Relaxed structures: I41/amd MoB(001) on Fm-3m SrS(100)

2 cells of MoB(001) on 1 of SrS(100), with [110] along [011]; the film is strained by −3.3% and −3.3% in the plane and +3.2% along its normal. The learned potential PET-MAD placed the film on the substrate, for up to three pairs of terminations. DFT then relaxed up to 6 Å on each side of the interface, with the rest of the substrate held and the rest of the film rigid, and the same atoms of each slab alone.

The interface (12 B, 12 Mo, 6 S and 6 Sr atoms), relaxed in r2SCAN+rVV10:
36
Lattice="4.2603 0 0 0 4.2603 0 0 0 43.2" pbc="T T F"
S 0.004 0.003 7.121
Sr 2.134 2.133 7.167
Sr 0.005 0.004 10.109
S 2.133 2.134 10.124
S 0 0 13.131
Sr 2.13 2.13 13.131
Sr 0 0 16.143
S 2.13 2.13 16.143
S 4.256 4.254 19.14
Sr 2.126 2.124 19.154
S 2.122 2.118 22.112
Sr 4.253 4.249 22.118
B 4.25 2.114 24.656
B 2.119 4.244 24.656
Mo 2.12 2.114 24.822
Mo 4.25 4.244 25.243
Mo 4.249 2.114 26.981
Mo 2.119 4.244 26.981
B 2.119 2.113 27.726
B 4.249 4.244 27.721
B 3.182 1.05 28.74
B 1.056 3.176 28.74
Mo 1.053 1.047 29.495
Mo 3.185 3.179 29.495
Mo 3.184 1.048 31.302
Mo 1.054 3.178 31.302
B 1.054 1.047 32.042
B 3.184 3.178 32.042
B 2.12 2.114 33.087
B 4.25 4.244 33.087
Mo 4.25 2.113 33.787
Mo 2.12 4.244 33.787
Mo 2.121 2.119 35.739
Mo 4.251 4.249 35.739
B 4.25 2.119 36.071
B 2.12 4.25 36.071

The strained slab of I41/amd MoB(001) alone (12 B and 12 Mo atoms), relaxed in r2SCAN+rVV10:
24
Lattice="4.2603 0 0 0 4.2603 0 0 0 25.6" pbc="T T F"
B 4.248 2.107 7.076
B 2.118 4.237 7.078
Mo 2.118 2.107 7.522
Mo 4.248 4.237 7.522
Mo 4.248 2.107 9.402
Mo 2.118 4.237 9.402
B 2.118 2.107 10.127
B 4.248 4.237 10.127
B 3.183 1.042 11.154
B 1.053 3.172 11.154
Mo 1.053 1.042 11.904
Mo 3.183 3.172 11.904
Mo 3.183 1.042 13.714
Mo 1.053 3.172 13.714
B 1.052 1.041 14.454
B 3.183 3.171 14.454
B 2.118 2.107 15.499
B 4.248 4.237 15.499
Mo 4.249 2.107 16.199
Mo 2.119 4.237 16.199
Mo 2.119 2.112 18.151
Mo 4.25 4.242 18.151
B 4.249 2.113 18.483
B 2.119 4.243 18.483
